Relaxed crystal structures

Ag6Au3Cd2 (P-1), relaxed in r2SCAN:
{"group": "P-1", "cell": {"a": 5.056, "b": 5.089, "c": 7.758, "alpha": 89.77, "beta": 83.98, "gamma": 80.31}, "sites": [["Ag", "2i", 0.0923, 0.8172, 0.6341], ["Ag", "2i", 0.1772, 0.6359, 0.2733], ["Ag", "2i", 0.2718, 0.4567, 0.9102], ["Au", "1a", 0, 0, 0], ["Au", "2i", 0.3623, 0.2761, 0.5468], ["Cd", "2i", 0.453, 0.0908, 0.1874]]}

Au2Cd3 (R-3m), relaxed in r2SCAN:
{"group": "R-3m", "cell": {"a": 4.761, "c": 14.798}, "sites": [["Cd", "3a", 0, 0, 0], ["Cd", "6c", 0, 0, 0.2118], ["Au", "6c", 0, 0, 0.4053]]}

TbAg4Cd (F-43m), relaxed in r2SCAN:
{"group": "F-43m", "cell": {"a": 7.81}, "sites": [["Tb", "4a", 0, 0, 0], ["Ag", "16e", 0.6246, 0.6246, 0.6246], ["Cd", "4c", 0.25, 0.25, 0.25]]}

Ag5Au2Al (Pbam), relaxed in r2SCAN:
{"group": "Pbam", "cell": {"a": 5.823, "b": 11.634, "c": 4.017}, "sites": [["Ag", "2a", 0, 0, 0], ["Ag", "4g", 0.0335, 0.2533, 0], ["Ag", "4h", 0.2192, 0.8694, 0.5], ["Au", "4h", 0.2143, 0.6136, 0.5], ["Al", "2c", 0, 0.5, 0]]}

NaAu4Cd2 (I4/mmm), relaxed in r2SCAN:
{"group": "I4/mmm", "cell": {"a": 7.079, "c": 5.576}, "sites": [["Na", "2a", 0, 0, 0], ["Au", "8h", 0.3008, 0.3008, 0], ["Cd", "4d", 0, 0.5, 0.25]]}
